Relaxed structures: amorphous Hf50Si29La21 oxide

A learned potential made each cell by melting and quenching, and DFT then relaxed it at 0 K.

A cell of the glass, with its volume free (Hf17La8O66Si10), relaxed in r2SCAN+rVV10:
101
Lattice="11.1692 0 0 0 11.1692 0 0 0 11.1692" pbc="T T T"
O 4.496 6.793 0.01
O 1.969 8.031 0.023
La 1.047 3.644 0.158
Si 2.913 6.668 0.282
O 6.555 10.335 0.292
O 9.242 10.39 0.772
Hf 5.045 2.595 0.992
O 8.038 5.099 1.066
Hf 6.039 5.601 1.054
O 3.051 2.702 1.18
O 6.931 7.527 1.347
O 7.034 1.469 1.458
Si 6.293 0.021 1.632
O 11.027 8.908 1.615
Hf 1.801 9.538 1.578
O 2.692 6.17 1.812
Hf 9.063 6.704 1.873
O 4.789 0.615 2.026
O 3.735 9.05 2.017
Si 9.762 9.745 2.217
O 0.467 2.832 2.257
O 5.521 4.011 2.309
O 10.657 5.771 2.404
O 2.222 11.166 2.558
Hf 2.148 2.053 2.843
O 8.752 8.629 2.803
O 5.266 6.495 2.946
O 6.365 10.167 2.927
O 10.164 10.896 3.247
Hf 3.46 7.322 3.281
Hf 6.644 8.123 3.382
O 1.713 8.506 3.394
O 7.799 6.367 3.596
Hf 4.302 10.564 3.624
O 2.518 3.716 3.864
La 0.405 4.708 4.143
O 3.621 1.322 4.319
O 7.597 3.874 4.297
O 4.739 8.615 4.318
La 4.693 4.342 4.443
O 8.187 1.228 4.777
O 1.136 1.323 4.897
Si 7.724 5.424 4.919
O 2.973 6.247 4.929
Hf 10.334 0.741 4.962
O 10.071 2.869 4.984
Si 8.447 2.813 5.167
O 7.264 8.384 5.343
Hf 1.198 8.776 5.281
O 2.736 10.351 5.306
O 0.311 7.025 5.429
Si 2.571 0.789 5.453
O 9.212 5.465 5.538
O 5.422 10.9 5.516
O 10.969 10.082 5.789
O 6.416 5.585 5.859
O 5.299 2.547 6.144
Hf 6.759 0.889 6.366
O 3.305 4.176 6.629
O 7.982 2.81 6.727
O 2.41 8.149 6.69
O 0.504 4.815 6.843
La 4.65 8.771 6.797
Si 7.837 8.797 6.785
O 2.994 1.389 6.92
Hf 2.303 6.096 6.914
O 8.128 10.421 6.86
O 10.103 0.978 6.976
Si 3.945 2.763 7.035
Hf 10.256 6.412 6.991
O 9.381 8.313 7.181
Hf 10.213 10.283 7.736
La 10.198 3.164 7.942
O 4.054 6.452 7.881
O 6.79 8.321 7.93
O 8.981 5.514 8.233
O 6.385 0.825 8.284
O 0.675 6.947 8.256
La 5.722 4.992 8.368
O 0.866 10.824 8.4
O 4.346 2.783 8.583
O 4.58 9.868 8.876
Hf 4.447 0.684 9.093
O 9.489 11.076 9.53
O 0.463 2.041 9.632
Si 1.174 0.571 9.692
O 8.619 3.275 9.782
O 10.587 8.879 9.772
O 6.87 6.14 10.044
O 2.707 0.728 10.064
O 10.801 4.998 10.11
Hf 8.716 5.235 10.245
Hf 0.324 6.989 10.181
La 7.695 1.258 10.326
La 6.057 8.455 10.285
O 2.061 5.683 10.484
O 5.346 1.308 10.642
Si 10.261 10.173 10.679
O 5.501 4.08 10.896
O 0.561 10.885 11.048
O 9.612 6.952 11.11

A cell of the glass, with its volume free (Hf17La6O63Si10), relaxed in r2SCAN+rVV10:
96
Lattice="10.9002 0 0 0 10.9002 0 0 0 10.9002" pbc="T T T"
Si 1.559 1.413 0.001
Hf 8.516 8.552 0.068
La 5.902 0.232 0.181
O 0.337 5.019 0.435
Si 0.742 6.605 0.36
O 8.292 1.387 0.511
O 10.67 7.884 0.726
O 5.673 2.634 0.837
Hf 7.675 3.156 1.186
O 8.333 6.965 1.213
O 7.9 9.921 1.424
O 2.103 1.567 1.515
O 1.874 6.767 1.513
O 3.867 4.517 1.551
Hf 4.012 6.486 1.642
O 5.977 6.273 1.77
Si 4.874 3.358 2.09
O 10.68 10.318 2.231
Hf 8.998 0.455 2.32
Si 7.481 6.227 2.352
O 2.593 9.05 2.359
O 4.785 10.574 2.392
O 8.309 4.78 2.527
Hf 0.639 8.601 2.539
O 9.339 2.551 2.616
La 10.821 4.49 2.869
O 7.19 1.477 3.03
O 6.172 3.821 2.952
Si 2.48 1.831 3.053
O 4.018 2.372 3.068
Si 3.521 10.018 3.224
O 10.587 7.059 3.52
O 3.983 6.687 3.605
O 2.551 0.37 3.842
O 1.491 2.841 3.809
O 7.497 6.83 3.868
Hf 7.761 3.137 4.129
O 8.703 10.462 4.246
O 1.614 5.625 4.397
La 6.245 10.746 4.411
O 4.161 9.411 4.597
O 1.012 9.02 4.711
Si 3.131 6.072 4.795
O 9.51 3.98 4.967
Hf 0.43 7.197 5.367
O 10.659 0.832 5.512
O 3.767 4.757 5.517
Si 9.123 0.351 5.616
O 7.97 1.557 5.613
O 6.555 3.669 5.699
Hf 7.528 7.188 5.757
O 2.857 7.222 5.935
O 6.488 8.868 5.913
Hf 1.385 10.61 5.983
O 9.427 7.857 6.076
La 1.897 3.498 6.183
O 5.597 6.59 6.394
Hf 4.515 8.423 6.397
O 5.525 0.609 6.571
O 2.348 1.355 6.609
O 0.345 5.482 6.593
Hf 9.618 4.209 6.932
Hf 5.346 4.656 6.865
O 8.848 10.465 7.021
O 8.149 5.635 7.063
O 3.138 9.883 7.061
Hf 6.726 2.155 7.438
O 4.508 2.839 7.47
O 0.608 7.644 7.59
Hf 3.951 0.884 7.741
O 0.511 10.125 7.677
O 8.597 2.787 7.805
O 0.197 2.974 7.914
Hf 9.787 8.876 7.914
Si 0.727 6.122 8.235
O 6.488 4.094 8.395
O 1.966 5 8.392
O 4.655 8.254 8.427
O 10.259 5.287 8.819
O 6.901 1.083 9.042
O 8.678 7.482 9.098
Hf 7.841 5.527 9.167
La 9.414 1.153 9.283
La 2.394 9.157 9.325
O 4.093 0.017 9.516
Hf 0.85 3.763 9.645
O 6.129 6.379 9.605
O 1.227 6.909 9.745
O 9.518 9.807 9.709
Si 5.409 7.801 9.805
O 2.37 2.43 9.884
O 6.539 8.868 10.304
O 1.375 10.809 10.44
O 8.262 4.221 10.592
O 0.09 2.215 10.816
O 4.168 7.731 10.879

A cell of the glass, with its volume free (Hf17La8O66Si10), relaxed in r2SCAN+rVV10:
101
Lattice="11.0537 0 0 0 11.0537 0 0 0 11.0537" pbc="T T T"
Hf 8.33 2.208 0.032
O 4.245 8.043 0.236
Si 9.378 8.855 0.248
O 4.918 5.266 0.26
O 10.508 10.148 0.275
O 7.109 0.576 0.422
La 4.387 1.991 0.442
O 6.487 3.04 0.404
Si 1.362 4.712 0.46
O 1.493 8.479 0.455
Hf 7.01 4.945 0.638
Si 0.883 9.836 1.073
O 2.346 5.658 1.325
O 1.779 0.103 1.421
O 0.084 4.467 1.449
O 9.462 2.337 1.713
O 6.429 9.431 1.669
O 9.079 8.484 1.784
Si 6.766 10.959 1.893
Si 9.892 3.851 2.208
O 8.522 4.745 2.157
Hf 4.043 5.157 2.304
O 5.48 0.76 2.401
O 6.113 5.37 2.526
O 4.299 3.129 2.583
O 0.454 9.418 2.611
O 8.126 0.135 2.787
O 4.008 6.96 3.136
La 1.722 7.35 3.233
La 6.146 7.862 3.182
Hf 9.564 9.6 3.448
Hf 1.538 0.275 3.516
O 6.984 2.65 3.618
O 10.501 0.376 3.745
O 1.68 2.265 3.776
O 10.173 3.582 3.778
O 2.653 4.829 3.931
O 2.609 9.448 3.904
Hf 8.908 1.733 4.036
Hf 5.106 1.922 4.043
Hf 7.324 4.662 4.085
O 3.554 0.554 4.241
O 7.943 6.517 4.187
O 5.301 9.696 4.519
O 7.933 9.173 4.584
Si 2.357 3.417 4.69
O 10.346 8.245 4.725
Si 3.769 10.091 4.826
O 7.984 0.701 5.402
O 3.787 2.948 5.409
O 8.394 3.571 5.501
O 5.848 5.136 5.451
O 1.952 7.291 5.535
O 1.368 0.055 5.705
O 10.279 1.889 5.854
Hf 10.375 4.093 5.897
O 10.203 6.024 5.899
Hf 8.395 7.486 5.877
Hf 6.738 10.205 5.944
O 5.577 1.131 6.038
O 1.378 3.825 5.979
Si 10.993 0.519 6.325
O 3.626 9.906 6.441
O 9.983 10.339 6.39
Hf 0.26 7.71 6.484
O 6.72 8.295 6.536
La 3.137 5.824 6.874
Si 6.339 5.177 7.028
O 7.83 5.781 7.13
La 8.007 2.038 7.402
Hf 4.612 2.263 7.496
O 6.235 3.627 7.549
O 9.488 7.918 7.556
Hf 2.273 10.533 7.736
O 0.469 0.714 7.922
O 10.179 3.776 7.868
O 5.323 6.039 7.948
O 0.86 6.39 7.924
O 7.415 10.637 7.856
O 3.376 3.787 8.058
O 0.913 8.959 8.061
O 3.07 1.199 8.312
La 1.334 3.026 8.671
La 9.759 10.012 8.654
O 5.784 1.414 8.976
La 9.411 5.857 9.007
O 3.196 6.8 9.11
O 5.428 8.964 9.324
O 8.843 1.227 9.479
O 2.803 9.537 9.479
Hf 1.449 7.524 9.624
Hf 6.563 10.656 9.692
Hf 5.114 6.763 9.91
O 0.783 5.563 10.259
O 7.111 6.405 10.33
O 10.164 7.827 10.287
Si 4.161 9.356 10.363
O 8.158 9.452 10.391
O 8.627 4.115 10.55
O 4.67 10.809 10.845
O 2.058 3.333 10.981

A cell of the glass, with its volume free (Hf18La8O68Si10), relaxed in r2SCAN+rVV10:
104
Lattice="11.1533 0 0 0 11.1533 0 0 0 11.1533" pbc="T T T"
O 10.619 0.763 0.315
O 7.887 8.512 0.305
O 5.114 8.777 0.366
O 1.912 2.088 0.661
O 5.574 4.039 0.832
Hf 9.62 9.741 0.771
Si 9.772 4.234 1.234
O 8.799 2.944 1.361
La 3.216 4.18 1.371
O 8.992 5.645 1.48
O 1.509 7.687 1.46
Hf 3.388 8.509 1.526
O 3.34 10.594 1.506
O 8.21 11.034 1.508
O 0.228 10.297 1.94
Hf 0.924 1.024 1.998
O 0.016 4.203 2.014
O 4.018 6.541 2.034
O 5.655 0.267 2.416
O 9.739 8.496 2.353
La 6.649 2.474 2.651
O 4.299 2.789 2.905
O 7.316 7.764 2.976
O 5.072 8.929 2.958
Hf 0.578 8.714 3.146
Hf 9.113 6.74 3.267
Hf 5.526 6.873 3.292
Hf 7.108 9.966 3.292
O 10.871 1.857 3.366
O 2.619 9.014 3.415
O 2.364 0.9 3.455
Hf 4.062 10.747 3.493
O 2.12 4.202 3.611
O 6.213 4.953 3.769
O 11.146 6.875 3.778
Hf 0.085 3.779 3.946
O 7.672 0.673 4.175
O 9.392 4.7 4.162
Hf 3.167 2.46 4.481
O 8.456 9.508 4.775
La 2.229 6.391 4.861
O 0.35 9.624 4.923
O 5.8 10.215 4.933
O 6.441 2.697 5.037
O 4.542 6.892 4.964
O 4.36 0.98 5.136
La 9.903 0.248 5.151
Si 6.074 4.246 5.227
O 8.424 6.9 5.169
O 1.285 2.573 5.431
O 4.419 4.123 5.651
O 0.209 4.952 5.717
Hf 6.493 0.823 5.954
Hf 9.425 5.526 6.22
O 2.326 8.236 6.159
O 6.977 4.854 6.391
La 4.665 8.744 6.468
Hf 8.509 8.485 6.555
O 8.412 1.579 6.708
O 10.388 7.379 6.686
O 2.303 5.046 6.92
Hf 0.537 8.883 6.897
O 6.57 7.645 7.034
O 9.989 9.977 6.989
Hf 0.805 3.563 7.062
Si 3.738 4.399 7.151
O 9.851 3.745 7.268
O 7.321 10.406 7.334
O 10.982 1.617 7.531
O 3.278 2.865 7.598
O 5.498 1.396 7.687
Si 9.443 2.225 7.754
O 8.567 6.016 7.996
O 4.666 5.266 8.068
Hf 6.561 5.936 8.132
O 1.452 10.262 8.371
Si 4.275 1.935 8.557
O 4.039 9.329 8.561
O 1.664 7.846 8.673
O 8.513 8.574 8.678
Si 7.848 10.03 8.852
Si 2.54 9.199 9.02
O 1.016 3.515 9.141
O 9.123 2.2 9.324
O 3.371 0.867 9.361
O 11.113 6.058 9.381
La 0.971 1.094 9.646
O 6.992 4.436 9.673
O 4.738 2.948 9.765
O 6.459 9.876 9.76
O 6.431 7.096 9.863
O 8.798 10.815 9.935
Si 0.488 4.703 10.085
La 8.907 6.616 10.216
Si 6.086 3.461 10.568
Hf 1.103 7.393 10.606
Si 6.448 8.484 10.679
O 2.477 9.023 10.672
O 10.262 4.22 10.823
O 10.567 8.36 10.758
O 6.71 1.946 11.025
O 1.667 5.356 11.005
La 4.856 0.089 11.131
Hf 8.704 1.4 11.088

A cell of the glass, with its volume free (Hf17La8O66Si10), relaxed in r2SCAN+rVV10:
101
Lattice="10.9954 0 0 0 10.9954 0 0 0 10.9954" pbc="T T T"
La 3.9 2.928 0.164
La 7.125 8.982 0.157
O 10.626 0.87 0.253
Hf 1.992 6.823 0.357
La 9.435 5.906 0.546
O 10.031 3.375 0.582
O 3.623 5.675 0.619
O 2.502 0.426 0.653
O 5.084 1.054 0.734
Si 0.665 3.487 0.787
Si 4.022 10.866 0.789
O 0.952 5.069 1.037
O 6.099 6.857 1.152
O 5.75 4.248 1.456
O 8.127 1.771 1.655
O 1.933 8.121 1.804
La 0.621 10.327 1.949
O 9.288 9.291 2.128
O 4.012 10.027 2.169
O 0.812 2.778 2.286
Hf 4.675 5.951 2.281
O 6.542 9.367 2.304
O 3.32 3.421 2.413
O 8.479 4.473 2.458
Hf 9.738 2.625 2.711
O 9.144 6.805 3.004
Si 5.115 9.232 3.027
Hf 6.681 3.774 3.16
O 4.393 7.797 3.243
O 10.135 0.728 3.339
O 2.544 5.928 3.384
Si 9.596 8.336 3.421
La 7.797 10.968 3.493
O 3.144 1.03 3.597
Si 3.896 2.482 3.633
O 5.486 2.213 3.698
Hf 1.664 4.196 3.737
O 10.449 4.4 3.673
O 0.188 8.398 3.688
O 5.256 5 4.021
Si 9.088 5.396 3.957
Hf 2.192 7.858 4.01
O 8.15 2.416 4.141
O 1.926 9.986 4.449
O 5.514 9.987 4.417
O 7.588 5.062 4.626
O 8.879 9.011 4.743
O 3.106 3.225 4.835
Si 2.678 0.325 4.973
O 9.644 6.109 5.4
O 0.967 4.224 5.646
O 3.433 8.281 5.64
Si 8.498 2.162 5.721
O 1.354 7.033 5.7
O 1.531 1.121 5.81
O 10.093 2.129 5.85
O 6.042 7.413 5.869
Hf 5.837 5.354 6.045
O 3.91 0.24 6.085
O 8.114 0.604 6.058
Hf 5.128 9.202 6.215
La 10.773 10.439 6.159
O 7.666 3.213 6.583
Hf 0.146 5.771 6.705
La 8.176 7.744 6.828
O 4.779 3.756 6.913
Hf 0.709 2.657 6.971
O 4.195 6.067 7.183
Hf 2.551 7.606 7.348
O 6.684 9.618 7.414
Hf 4.145 1.765 7.475
O 2.541 3.219 7.639
O 7.17 5.572 7.606
O 0.977 8.837 7.674
O 10.432 4.101 7.832
Si 3.44 4.652 7.795
O 1.967 5.657 7.912
O 10.04 6.911 7.947
O 9.341 9.756 7.932
O 3.961 9.128 7.971
Hf 7.624 0.246 8.107
O 5.899 1.233 8.113
O 0.319 1.072 8.199
Hf 8.481 4.077 8.234
O 8.532 2.148 8.881
O 3.165 1.108 9.068
Hf 10.548 8.513 9.229
O 4.104 4.371 9.292
O 5.724 7.905 9.485
Si 4.29 8.641 9.483
O 3.025 7.629 9.695
Hf 1.317 0.705 9.886
O 8.042 4.7 10.082
La 5.867 5.695 10.111
O 7.914 10.963 10.128
O 8.836 7.859 10.27
O 0.721 9.8 10.284
O 0.275 6.988 10.4
O 1.505 2.778 10.622
O 4.436 9.767 10.627
Hf 8.886 1.594 10.814
